Relaxed structures: amorphous SiO2/HfO2 with an oxide layer of 75% Mo and 25% Ra

Each slab has the added oxide between SiO2 below and HfO2 above. Learned potentials melted, quenched and relaxed it. DFT then relaxed only its middle, for up to 12 steps.

A slab (Hf24Mo6O116Ra2Si24), relaxed in r2SCAN:
172
Lattice="10.5 0 0 0 10.5 0 0 0 31" pbc="T T F"
O 1.498 8.148 5.311
O 4.139 8.991 5.44
O 9.318 9.075 5.412
O 3.448 6.298 5.731
O 6.758 9.815 5.68
Si 2.994 7.885 5.914
Si 0.307 8.926 6.102
O 0.81 10.486 6.205
Si 8.231 9.89 6.339
Si 5.265 9.789 6.366
O 5.073 0.924 6.541
O 8.931 0.849 6.73
O 4.364 3.748 6.771
O 0.397 2.699 6.983
Si 3.603 5.219 6.991
Si 0.012 1.104 7.093
Si 4.455 2.186 7.378
O 2.082 4.79 7.422
O 2.825 8.132 7.521
O 10.45 8.149 7.52
O 2.952 1.601 7.576
O 5.263 8.869 7.744
O 8.076 9.159 7.772
Si 1.056 3.74 8.091
O 4.382 6.175 8.099
O 8.307 6.559 8.191
Si 9.045 8.014 8.35
Si 4.171 7.804 8.38
O 0.596 0.721 8.591
O 5.297 2.321 8.777
Si 2.056 1.378 8.909
O 6.665 4.502 8.892
O 10.365 4.466 8.898
O 1.801 2.938 9.312
Si 7.576 5.743 9.423
Si 6.138 3.245 9.764
O 3.977 8.197 9.924
O 9.328 8.263 9.926
O 2.841 0.64 10.069
O 7.314 2.256 10.341
O 6.638 6.722 10.312
Si 10.045 4.398 10.469
O 8.612 5.125 10.533
O 5.191 3.876 10.913
O 10.059 2.878 11.12
O 0.676 5.222 11.256
O 8.867 10.467 11.326
Si 9.124 8.847 11.429
Si 3.849 8.425 11.529
Si 2.925 0.824 11.68
Si 6.618 7.118 11.901
Mo 7.989 1.565 11.971
O 2.466 7.728 11.981
O 3.786 2.091 12.147
O 7.818 8.181 12.12
O 3.674 9.956 12.075
O 1.405 1.127 12.206
Si 4.271 3.623 12.225
O 5.166 7.772 12.194
O 3.042 4.677 12.294
O 10.422 8.416 12.315
Si 0.286 2.268 12.5
O 6.68 0.799 12.642
Si 1.485 4.944 12.631
O 7.642 3.307 12.68
O 6.845 5.849 12.882
Si 1.242 7.809 13.034
O 9.505 1.619 13.237
O 0.908 3.555 13.284
O 5.199 3.873 13.512
Si 6.751 4.366 13.539
O 1.151 6.245 13.546
O 1.601 8.751 14.301
O 5.29 9.568 14.634
O 7.255 4.292 15.061
O 3.992 1.495 15.262
O 6.818 1.484 15.289
Mo 5.337 0.46 15.58
O 8.248 9.394 15.611
Si 1.652 8.907 15.91
O 3.618 5.24 16.273
Hf 7.78 2.929 16.383
O 0.284 9.631 16.426
O 1.637 7.324 16.473
O 2.961 9.599 16.517
Mo 8.994 9.706 17.084
O 8.6 1.07 17.247
O 8.703 4.609 17.335
Mo 2.927 6.367 17.349
O 9.375 7.507 17.387
O 5.356 0.175 17.477
Ra 3.616 2.781 17.735
O 6.536 2.784 17.803
O 4.2 7.418 17.949
O 0.853 1.716 18.144
O 7.546 9.379 18.238
Mo 8.763 6.133 18.29
Hf 3.764 9.483 18.468
O 2.294 5.368 18.683
Hf 7.011 0.964 18.833
O 7.206 6.835 18.785
O 10.043 9.914 18.944
O 3.031 0.693 19.12
O 1.929 9 19.071
Mo 1.091 0.348 19.187
O 9.985 5.731 19.53
O 5.423 1.556 19.911
O 8.104 2.295 20.139
O 4.481 4.149 20.145
Hf 6.952 8.447 20.187
O 4.889 9.186 20.198
O 7.705 4.76 20.357
O 7.529 10.358 20.492
O 1.096 3.62 20.58
Hf 9.56 3.813 20.686
Hf 6.207 3.375 20.849
Hf 2.807 4.908 20.757
O 0.926 0.806 20.882
O 8.482 7.637 21.107
O 3.057 6.765 21.352
O 6.019 7.079 21.429
Ra 0.597 8.162 21.436
Hf 4.722 0.561 21.687
O 3.179 1.738 21.896
Hf 8.304 0.958 22.035
Hf 7.71 6.006 22.012
O 9.762 2.39 22.147
O 6.325 1.838 22.209
Hf 4.403 7.963 22.243
Hf 1.413 2.383 22.294
O 9.509 4.982 22.298
O 3.142 9.534 22.347
O 2.538 4.176 22.54
O 6.28 4.585 22.466
O 5.95 9.561 22.5
O 9.541 10.024 22.523
O 4.446 0.748 24.088
O 7.966 0.749 24.093
O 0.961 0.755 24.094
O 0.962 6.004 24.088
O 4.462 6 24.092
O 7.944 6.003 24.093
O 0.956 3.481 24.291
O 4.455 3.471 24.275
O 7.95 3.477 24.281
O 0.961 8.727 24.281
O 4.459 8.723 24.283
O 7.962 8.727 24.291
Hf 2.709 4.594 24.572
Hf 6.201 4.596 24.576
Hf 9.703 4.592 24.574
Hf 2.709 9.845 24.574
Hf 6.209 9.838 24.572
Hf 9.712 9.846 24.58
Hf 0.957 2.008 25.677
Hf 4.453 2.007 25.669
Hf 7.953 2.01 25.671
Hf 0.961 7.26 25.671
Hf 4.458 7.257 25.675
Hf 7.957 7.256 25.677
O 2.705 0.716 26.049
O 6.203 0.716 26.036
O 2.71 5.967 26.043
O 9.706 5.967 26.04
O 9.711 0.718 26.051
O 2.71 3.159 26.1
O 6.2 3.157 26.1
O 9.699 3.157 26.099
O 6.203 5.965 26.054
O 2.708 8.409 26.101
O 6.207 8.407 26.103
O 9.713 8.407 26.103

A slab (Hf24Mo6O116Ra2Si24), relaxed in r2SCAN:
172
Lattice="10.5 0 0 0 10.5 0 0 0 31" pbc="T T F"
O 9.98 6.447 5.351
O 8.835 9.25 5.372
O 1.002 4.284 5.697
O 8.344 1.584 5.779
Si 9.176 7.733 5.99
O 3.7 4.014 6.115
O 8.813 4.104 6.093
O 5.351 8.254 6.146
O 4.013 0.08 6.153
O 2.123 1.965 6.218
Si 10.143 5.045 6.192
O 7.734 7.048 6.182
Si 8.335 0.041 6.301
O 6.27 3.27 6.363
Si 2.203 3.553 6.523
Si 7.845 2.907 6.614
O 1.362 9.98 6.577
O 6.756 10.362 6.64
O 5.545 5.747 6.733
Si 2.582 0.539 6.805
Si 5.262 9.753 6.769
Si 5.084 4.227 6.931
Si 6.294 7.138 6.863
O 10.095 8.07 7.286
O 9.394 0.018 7.556
Si 0.196 9.522 7.642
O 10.331 5.324 7.794
O 1.98 3.914 8.111
O 7.871 2.614 8.229
O 2.798 0.661 8.405
O 6.611 7.559 8.41
O 4.989 9.603 8.356
O 4.756 4.007 8.501
Si 0.583 4.335 8.841
O 10.26 2.956 9.013
O 0.914 9.46 9.091
Si 5.869 8.637 9.329
Si 8.77 2.739 9.553
Si 2.123 10.377 9.701
Si 4.236 4.045 10.037
O 0.606 5.239 10.162
O 6.819 9.579 10.249
O 3.162 2.873 10.337
O 8.28 4.123 10.261
O 4.946 7.768 10.31
O 8.846 1.504 10.616
O 3.527 5.397 10.629
O 3.056 9.436 10.624
O 1.57 0.944 10.788
O 5.509 3.768 10.993
O 5.761 1.284 11.313
Si 2.117 2.308 11.429
Si 4.094 8.523 11.458
Si 6.343 10.313 11.625
O 0.805 3.217 11.665
Si 0.474 4.788 11.708
Si 8.076 4.447 11.832
O 9.996 9.929 11.978
Si 9.062 0.798 12.063
Si 5.987 2.681 12.086
Si 3.126 5.826 12.164
O 7.003 5.566 12.305
O 5.155 9.437 12.296
O 7.538 3.038 12.445
O 9.516 4.952 12.389
O 3.456 7.388 12.393
O 7.642 0.113 12.546
O 1.546 5.664 12.489
O 2.804 2.291 12.89
O 8.168 7.745 12.887
O 3.813 4.809 13.208
O 9.717 1.66 13.289
Mo 9.573 8.788 13.406
O 5.264 2.731 13.514
Si 3.767 3.279 13.77
O 0.422 7.855 13.762
Mo 7.188 6.395 14.002
O 5.678 6.976 14.453
O 9.344 9.979 14.67
O 7.541 5.041 15.012
O 4.086 0.712 15.106
Mo 10.143 1.488 15.153
O 3.35 3.262 15.313
O 8.385 7.489 15.279
O 1.006 0.61 15.647
O 0.257 3.213 15.569
O 2.54 5.729 16.144
O 2.614 8.673 16.081
O 8.943 1.374 16.397
Mo 4.184 1.53 16.576
O 5.628 2.489 16.647
Hf 1.821 3.869 16.65
Mo 2.842 7.284 17.018
Mo 8.427 7.929 17.02
O 9.907 8.716 17.231
O 2.615 2.209 17.47
O 7.074 8.975 17.46
Ra 7.857 3.475 17.636
O 4.513 0.131 17.732
O 4.49 7.38 17.802
O 8.282 6.38 17.99
O 1.046 4.659 18.271
O 1.652 7.401 18.314
Ra 1.22 10.47 18.614
Hf 5.296 9.1 18.733
O 6.904 2.091 19.78
O 3.997 4.015 19.81
O 9.437 9.709 19.768
O 9.866 1.866 19.892
Hf 1.049 5.846 19.884
O 6.368 7.349 19.891
O 10.024 7.198 19.962
O 3.797 9.163 19.977
Hf 8.25 6.185 20.079
O 6.47 9.966 20.152
O 6.756 4.789 20.329
O 2.973 6.53 20.322
Hf 8.246 0.664 20.424
O 9.529 4.696 20.389
Hf 4.838 5.739 20.482
O 1.44 4.355 21.186
O 1.33 9.558 21.194
Hf 6.369 3.078 21.412
Hf 10.286 3.054 21.396
Hf 10.074 8.671 21.42
Hf 3.167 3.264 21.506
Hf 2.843 8.246 21.477
Hf 6.663 8.562 21.578
O 1.448 1.994 21.941
O 4.755 1.95 21.91
O 8.197 7.199 21.869
O 8.261 2.179 21.968
O 1.141 7.147 21.973
O 4.845 7.441 21.977
O 8.294 9.823 22
O 4.737 4.611 22.085
O 3.029 3.163 23.61
O 6.533 3.167 23.612
O 10.03 3.164 23.607
O 3.044 8.417 23.617
O 6.539 8.418 23.622
O 10.035 8.414 23.619
O 3.035 0.641 23.807
O 6.535 0.644 23.814
O 10.035 0.64 23.801
O 3.035 5.893 23.805
O 6.535 5.894 23.812
O 10.035 5.893 23.805
Hf 1.284 1.758 24.091
Hf 4.784 1.759 24.098
Hf 8.286 1.759 24.095
Hf 1.286 7.009 24.1
Hf 4.787 7.01 24.104
Hf 8.287 7.012 24.105
Hf 3.031 4.423 25.191
Hf 6.533 4.424 25.196
Hf 10.033 4.422 25.19
Hf 3.036 9.675 25.199
Hf 6.537 9.676 25.203
Hf 10.037 9.677 25.197
O 1.283 0.327 25.623
O 4.783 0.326 25.627
O 8.29 0.327 25.625
O 1.282 3.134 25.56
O 4.782 3.133 25.565
O 8.284 3.135 25.564
O 1.284 5.573 25.621
O 4.781 5.573 25.627
O 8.286 5.574 25.625
O 1.288 8.384 25.569
O 4.787 8.386 25.574
O 8.287 8.385 25.577

A slab (Hf24Mo6O116Ra2Si24), relaxed in r2SCAN:
172
Lattice="10.5 0 0 0 10.5 0 0 0 31" pbc="T T F"
O 6.786 10.088 5.438
O 9.535 0.22 5.643
O 4.285 0.281 5.631
O 1.712 0.873 5.566
O 4.627 8.132 5.697
O 4.343 5.45 5.945
O 7.779 2.079 5.997
O 3.583 2.873 5.99
O 2.183 6.984 6.013
Si 5.308 9.598 6.048
Si 8.001 0.454 6.176
Si 3.167 1.306 6.199
O 9.868 6.897 6.322
Si 0.483 0.132 6.378
Si 3.774 6.914 6.409
O 8.024 4.979 6.589
O 0.832 9.074 6.651
Si 4.42 4.039 6.773
Si 0.841 7.464 6.8
Si 7.532 3.424 6.921
O 5.934 3.531 6.979
Si 8.569 6.41 7.211
O 7.524 7.674 7.453
O 5.565 9.463 7.646
O 7.997 10.326 7.705
O 0.487 0.898 7.825
O 3.092 1.121 7.804
O 3.866 6.94 8.053
Si 7.041 9.083 8.207
O 8.294 2.97 8.272
O 3.903 4.361 8.287
O 1.005 6.893 8.324
O 9.058 6.115 8.722
Si 1.804 0.98 8.769
Si 3.947 5.738 9.16
Si 10.265 7.008 9.381
O 9.81 8.587 9.478
O 5.533 5.763 9.609
O 1.851 2.34 9.652
Si 8.754 2.344 9.743
O 6.86 8.992 9.809
O 1.354 10.284 9.824
O 9.245 0.748 9.947
Si 10.268 9.98 10.232
O 10.009 3.14 10.387
O 2.944 5.943 10.365
O 7.449 2.73 10.621
O 0.338 6.438 10.768
O 4.844 2.254 10.934
Si 1.006 2.843 10.943
Si 6.095 6.04 11.085
Si 6.189 8.891 11.289
Si 1.697 5.797 11.387
O 7.668 6.371 11.398
Si 6.171 3.065 11.52
O 5.36 7.477 11.466
O 1.526 4.214 11.609
O 5.27 10.168 11.646
O 5.809 4.612 11.842
O 10.241 9.52 11.809
O 1.197 1.72 12.09
Si 4.91 1.154 12.157
O 7.385 8.788 12.38
O 6.197 2.014 12.836
O 2.009 6.563 12.762
Si 7.883 7.276 12.759
O 9.109 1.386 12.931
O 3.611 1.137 13.076
O 8.102 3.847 13.255
O 9.382 7.376 13.31
Si 2.009 1.164 13.38
Mo 0.134 8.926 13.548
O 1.601 10.072 13.543
O 6.867 6.671 13.881
Mo 8.298 2.333 14.068
O 4.21 6.061 14.138
O 9.622 9.72 14.63
O 1.67 1.962 14.709
Mo 2.42 6.336 14.682
O 0.99 7.728 14.707
Si 5.724 5.935 14.771
O 7.134 0.932 14.959
O 6.033 4.318 14.961
O 1.604 4.849 15.135
O 9.574 2.764 15.337
Hf 0.867 3.047 16.226
O 2.874 7.052 16.177
O 5.855 6.386 16.297
O 7.258 9.114 16.486
Ra 9.356 7.37 16.603
Mo 7.315 0.352 16.659
O 7.027 2.63 16.772
Mo 6.611 4.315 16.785
O 3.018 2.981 16.912
O 8.144 5.051 17.055
O 3.478 0.268 17.224
O 8.968 0.691 17.187
O 1.023 1.467 17.678
O 0.453 4.289 17.781
O 6.083 0.51 17.944
Ra 4.816 8.25 18.002
Mo 2.959 1.665 18.055
O 5.467 4.457 18.174
O 0.126 9.018 18.368
Hf 10.079 0.481 18.928
O 4.303 1.852 19.332
O 8.14 10.36 19.598
O 2.113 2.796 19.656
Hf 0.717 4.218 19.731
O 7.392 6.186 19.696
O 2.58 9.632 19.681
O 9.869 2.32 19.926
O 1.573 6.247 19.852
O 6.91 2.874 19.987
Hf 1.039 8.357 20.01
Hf 6.157 0.864 20.065
Hf 5.935 4.884 20.094
O 4.577 6.469 20.069
O 5.297 9.58 20.338
O 0.023 10.133 20.742
O 9.659 4.654 20.95
O 9.825 7.754 20.975
Hf 8.45 2.909 21.241
Hf 3.355 2.61 21.308
Hf 3.106 6.051 21.279
Hf 8.477 6.318 21.31
O 4.459 4.322 21.354
Hf 8.681 9.562 21.372
Hf 3.598 9.937 21.373
O 4.821 1.187 21.63
O 1.953 4.366 21.739
O 2.254 0.963 21.85
O 7.613 0.969 21.769
O 7.255 4.598 21.831
O 2.403 8.022 21.754
O 7.418 8.032 21.86
O 3.324 2.744 23.461
O 8.575 2.74 23.457
O 3.325 6.243 23.46
O 8.574 6.239 23.458
O 3.324 9.742 23.46
O 8.573 9.739 23.458
O 0.796 2.74 23.656
O 6.047 2.74 23.655
O 0.796 6.242 23.655
O 6.045 6.24 23.653
O 0.796 9.742 23.655
O 6.045 9.74 23.653
Hf 1.908 0.992 23.944
Hf 7.158 0.99 23.94
Hf 1.909 4.493 23.944
Hf 7.16 4.49 23.94
Hf 1.91 7.992 23.943
Hf 7.158 7.991 23.941
Hf 4.574 2.74 25.045
Hf 9.821 2.74 25.044
Hf 4.572 6.239 25.044
Hf 9.821 6.239 25.043
Hf 4.573 9.739 25.045
Hf 9.823 9.739 25.044
O 3.275 0.993 25.418
O 8.524 0.993 25.415
O 3.275 4.497 25.42
O 8.525 4.492 25.416
O 3.276 7.993 25.419
O 8.525 7.991 25.416
O 0.467 0.99 25.468
O 5.717 0.99 25.466
O 0.466 4.49 25.466
O 5.717 4.489 25.466
O 0.467 7.991 25.468
O 5.718 7.989 25.464

A slab (Hf24Mo6O116Ra2Si24), relaxed in r2SCAN:
172
Lattice="10.5 0 0 0 10.5 0 0 0 31" pbc="T T F"
O 10.209 9.089 5.467
O 5.078 9.391 5.532
O 7.659 10.104 5.457
O 9.969 1.146 5.555
O 5.818 1.536 5.572
O 4.571 6.675 5.648
O 2.568 8.235 5.667
O 1.618 2.688 5.818
Si 6.171 0 6.033
O 4.926 4.071 6.019
Si 9.177 10.267 5.988
O 2.42 5.132 6.059
Si 4.148 8.184 6.122
O 7.561 3.459 6.207
Si 1.2 8.951 6.181
O 1.77 10.483 6.193
Si 0.911 1.338 6.324
Si 6.017 2.934 6.411
Si 4.015 5.354 6.436
Si 1.333 4.062 6.652
O 10.188 4.301 6.659
Si 8.727 3.839 7.296
O 0.701 8.116 7.485
O 9.097 10.41 7.628
O 6.209 0.022 7.663
O 4.386 8.223 7.744
O 0.667 1.459 7.923
O 5.759 2.565 7.982
O 4.184 5.686 8.045
O 1.819 3.884 8.174
O 8.077 5.046 8.157
O 8.884 2.545 8.269
Si 9.695 1.157 8.513
Si 5.887 1.155 8.773
Si 4.749 7.035 8.805
O 6.361 6.863 9.015
Si 0.97 7.788 9.02
O 1.296 6.215 9.242
O 2.227 8.751 9.39
O 4.501 0.804 9.523
Si 1.585 4.656 9.549
Si 7.277 5.589 9.498
O 7.008 1.274 9.931
O 9.796 0.755 10.048
O 6.217 4.46 10.06
O 10.312 8.226 10.057
O 4.123 7.315 10.281
O 0.366 3.994 10.412
O 2.92 4.371 10.408
O 8.252 5.958 10.788
Si 3.014 8.401 10.763
Si 4.127 0.677 11.092
O 2.962 1.767 11.387
O 3.617 9.711 11.434
Si 6.925 1.427 11.551
Si 5.938 4.144 11.63
Si 0.277 8.357 11.626
Si 9.721 0.696 11.651
Si 3.026 3.367 11.672
O 1.841 7.892 11.77
O 5.466 0.887 11.994
O 7.02 2.986 12.024
Si 0.244 3.619 12.003
O 8.171 0.599 12.146
O 0.021 9.876 12.142
O 10.301 2.085 12.234
O 4.521 3.595 12.203
O 6.003 5.565 12.345
Si 8.91 6.048 12.307
O 9.93 7.282 12.426
O 1.76 3.731 12.632
O 9.691 4.656 12.639
O 5.408 8.074 13.052
O 7.955 6.383 13.592
Mo 6.1 6.736 13.809
O 4.949 5.846 14.798
O 6.503 7.858 15.564
O 3.637 8.207 15.82
O 1.598 5.43 16.129
O 8.881 2.702 16.418
O 1.103 8.697 16.354
Ra 4.177 4.203 16.704
Mo 5.084 8.079 16.672
O 6.957 4.748 16.914
O 0.506 0.876 17.337
Mo 7.703 3.285 17.492
O 3.648 1.365 17.628
O 9.655 5.667 17.605
O 6.251 2.189 17.727
Mo 0.829 5.219 17.657
Mo 0.528 9.591 17.652
O 5.336 9.551 17.745
O 5.007 6.685 17.793
O 1.019 3.448 17.989
O 9.52 8.906 18.125
Hf 1.984 1.635 18.631
Hf 5.175 0.755 18.736
O 1.801 6.327 18.804
Ra 7.557 6.744 18.974
O 1.835 9.963 19.015
O 8.338 3.619 19.182
O 7.383 10.494 19.194
O 3.015 3.203 19.465
O 3.763 0.664 20.276
O 6.03 1.622 20.586
O 8.701 8.656 20.6
O 6.082 8.872 20.649
O 1.175 1.545 20.739
O 6.304 4.725 20.697
O 0.748 4.931 20.787
Hf 1.939 6.703 20.768
O 0.808 8.413 20.826
O 8.63 1.299 20.885
Hf 7.439 3.054 20.944
Mo 7.624 10.038 20.865
O 3.365 8.143 21.127
Hf 2.258 9.965 21.099
Hf 2.238 3.511 21.187
O 3.323 5.353 21.425
Hf 4.861 1.338 22.241
O 8.98 3.36 22.216
Hf 5.097 4.84 22.243
O 8.937 6.61 22.181
Hf 10.158 1.427 22.25
O 3.793 3.025 22.346
Hf 9.967 8.355 22.311
Hf 4.987 8.549 22.276
Hf 10.067 5.032 22.404
O 8.962 10.141 22.524
O 3.704 10.202 22.608
O 5.785 6.709 22.726
O 0.978 10.246 22.712
O 6.326 10.26 22.68
O 6.291 3.102 22.762
O 0.936 3.161 22.816
O 1.015 6.683 22.756
O 5.067 1.435 24.414
O 10.316 1.433 24.41
O 5.07 4.934 24.413
O 10.321 4.936 24.413
O 5.069 8.437 24.415
O 10.319 8.438 24.413
O 2.345 1.435 24.612
O 7.595 1.434 24.61
O 2.348 4.933 24.611
O 7.597 4.935 24.608
O 2.347 8.435 24.611
O 7.596 8.435 24.617
Hf 1.234 3.185 24.897
Hf 6.483 3.184 24.897
Hf 1.236 6.684 24.897
Hf 6.485 6.684 24.899
Hf 1.234 10.184 24.896
Hf 6.484 10.184 24.9
Hf 3.819 1.434 26.002
Hf 9.071 1.433 25.998
Hf 3.822 4.933 26
Hf 9.07 4.933 25.998
Hf 3.821 8.435 26
Hf 9.074 8.433 26.001
O 2.675 3.185 26.426
O 5.117 3.183 26.37
O 7.926 3.184 26.421
O 10.366 3.184 26.368
O 2.677 6.685 26.422
O 5.118 6.683 26.371
O 7.927 6.682 26.425
O 10.368 6.686 26.369
O 2.676 10.185 26.423
O 5.117 10.186 26.372
O 7.928 10.186 26.425
O 10.369 10.185 26.37

A slab (Hf24Mo6O116Ra2Si24), relaxed in r2SCAN:
172
Lattice="10.5 0 0 0 10.5 0 0 0 31" pbc="T T F"
O 7.376 3.233 5.149
O 6.539 0.26 5.557
Si 7.037 1.801 5.934
O 9.09 5.178 6.049
O 6.461 5.6 6.103
Si 7.638 4.477 6.19
O 8.537 1.467 6.462
O 10.352 9.984 6.518
O 4.227 7.091 6.562
O 6.605 8.215 6.621
O 0.634 2.072 6.742
O 5.668 2.308 6.674
O 10.481 7.232 6.777
Si 6.073 9.755 6.773
Si 5.798 6.813 6.932
O 4.453 9.65 6.91
Si 9.944 0.983 7.048
O 2.06 8.692 7.044
O 3.15 3.108 7.139
O 0.946 4.693 7.151
Si 10.15 5.696 7.174
Si 0.469 8.68 7.294
Si 3.575 8.362 7.38
Si 1.544 3.213 7.48
O 7.687 3.846 7.688
Si 4.573 2.698 7.799
O 6.627 10.364 8.189
O 5.784 6.479 8.539
O 9.738 0.863 8.649
O 5.279 3.87 8.714
O 9.519 5.755 8.667
O 4.537 1.378 8.755
O 0.088 8.867 8.876
O 3.736 7.984 8.969
O 1.504 2.949 9.067
Si 6.876 3.673 9.072
Si 5.978 0.838 9.321
O 6.959 2.128 9.586
Si 4.763 6.972 9.692
Si 10.414 10.283 9.682
O 1.368 0.452 10.035
O 7.536 4.71 10.127
Si 8.929 5.554 10.152
Si 1.697 2.017 10.386
O 3.698 6.002 10.488
O 5.785 0.011 10.669
O 5.732 7.615 10.816
O 8.985 7.012 10.932
O 3.197 2.169 11.035
O 9.536 10.03 11.011
O 10.016 4.926 11.233
O 1.223 6.952 11.338
O 0.685 2.43 11.596
Si 2.765 6.682 11.671
Si 10.257 6.446 11.846
O 3.521 8.067 12.098
Si 6.079 0.154 12.253
Si 5.141 7.927 12.293
O 7.612 0.568 12.481
Si 9.032 10.283 12.545
Si 3.601 1.961 12.605
O 4.995 1.192 12.832
O 5.794 9.221 12.941
O 2.92 5.713 12.96
Si 0.765 1.83 13.111
O 5.387 6.624 13.233
O 10.162 0.673 13.276
O 2.304 1.266 13.293
O 3.926 3.392 13.308
O 10.117 6.713 13.419
O 8.765 8.912 13.376
Mo 4.495 5.081 13.808
O 6.308 4.348 14.104
O 0.557 2.946 14.262
Si 9.517 7.883 14.399
O 7.773 2 14.94
O 0.251 8.884 14.919
O 4.076 5.387 15.383
Mo 6.886 3.305 15.51
O 8.812 7.192 15.666
O 2.828 2.859 15.988
Mo 1.062 3.016 16.098
O 5.422 2.704 16.284
O 1.582 7.043 16.434
Mo 1.121 8.73 16.536
O 0.308 4.609 16.554
O 6.923 9.69 16.716
O 0.369 1.602 16.752
O 7.885 4.139 16.788
O 2.506 9.755 16.877
O 6.224 6.176 17.484
Hf 8.366 6.362 17.54
O 4.507 8.269 17.563
Hf 4.013 3.011 17.847
O 3.553 5.171 17.819
O 0.037 9.097 17.834
Hf 1.427 5.613 18.089
O 1.754 3.406 18.151
Mo 4.662 6.635 18.188
O 7.268 1.249 18.286
O 3.794 1.184 18.444
O 10.172 6.647 18.418
O 7.989 8.095 18.45
Mo 7.169 9.971 18.36
O 2.528 7.35 18.739
Hf 3.492 9.786 18.836
Hf 7.74 3.197 18.925
O 5.664 3.409 18.879
O 9.489 2.094 19.221
O 8.259 5.108 19.235
O 5.614 9.778 19.26
Hf 1.03 2.121 19.595
O 1.683 0.199 19.733
Hf 9.737 8.265 19.799
O 4.808 6.686 19.932
O 8.619 10.033 19.943
O 1.461 5.43 20.069
O 2.562 2.998 20.592
Hf 2.586 7.051 20.747
O 3.419 8.937 20.734
O 7.811 3.148 20.929
O 8.709 7.157 20.924
O 0.92 8.193 21.008
Hf 8.817 1.263 21.276
O 0.097 2.837 21.302
Hf 8.528 5.177 21.439
Ra 5.096 2.791 21.631
Ra 6.367 8.434 21.735
Hf 1.792 10.036 21.74
Hf 1.483 4.25 21.795
O 10.439 0.35 22.101
O 7.132 0.699 22.098
O 3.094 5.678 22.129
O 10.386 5.448 22.23
O 6.877 5.686 22.226
O 3.282 0.625 22.265
O 1.649 4.344 23.859
O 5.143 4.345 23.858
O 8.646 4.349 23.853
O 1.643 9.595 23.856
O 5.152 9.597 23.854
O 8.642 9.597 23.856
O 5.148 1.62 24.05
O 8.646 1.625 24.041
O 5.146 6.872 24.048
O 8.645 6.873 24.049
O 1.645 1.62 24.056
O 1.648 6.87 24.052
Hf 3.395 0.508 24.339
Hf 6.898 0.505 24.339
Hf 10.393 0.507 24.34
Hf 3.396 5.755 24.344
Hf 6.894 5.757 24.339
Hf 10.395 5.759 24.339
Hf 1.645 3.093 25.444
Hf 5.147 3.09 25.441
Hf 8.645 3.091 25.435
Hf 1.646 8.341 25.439
Hf 5.147 8.341 25.439
Hf 8.645 8.342 25.44
O 3.395 4.383 25.818
O 6.894 4.382 25.809
O 10.394 4.385 25.811
O 3.396 9.634 25.808
O 6.895 9.634 25.815
O 10.39 9.635 25.812
O 3.397 1.942 25.867
O 6.9 1.94 25.864
O 10.391 1.944 25.866
O 3.397 7.194 25.867
O 6.894 7.191 25.866
O 10.395 7.193 25.865
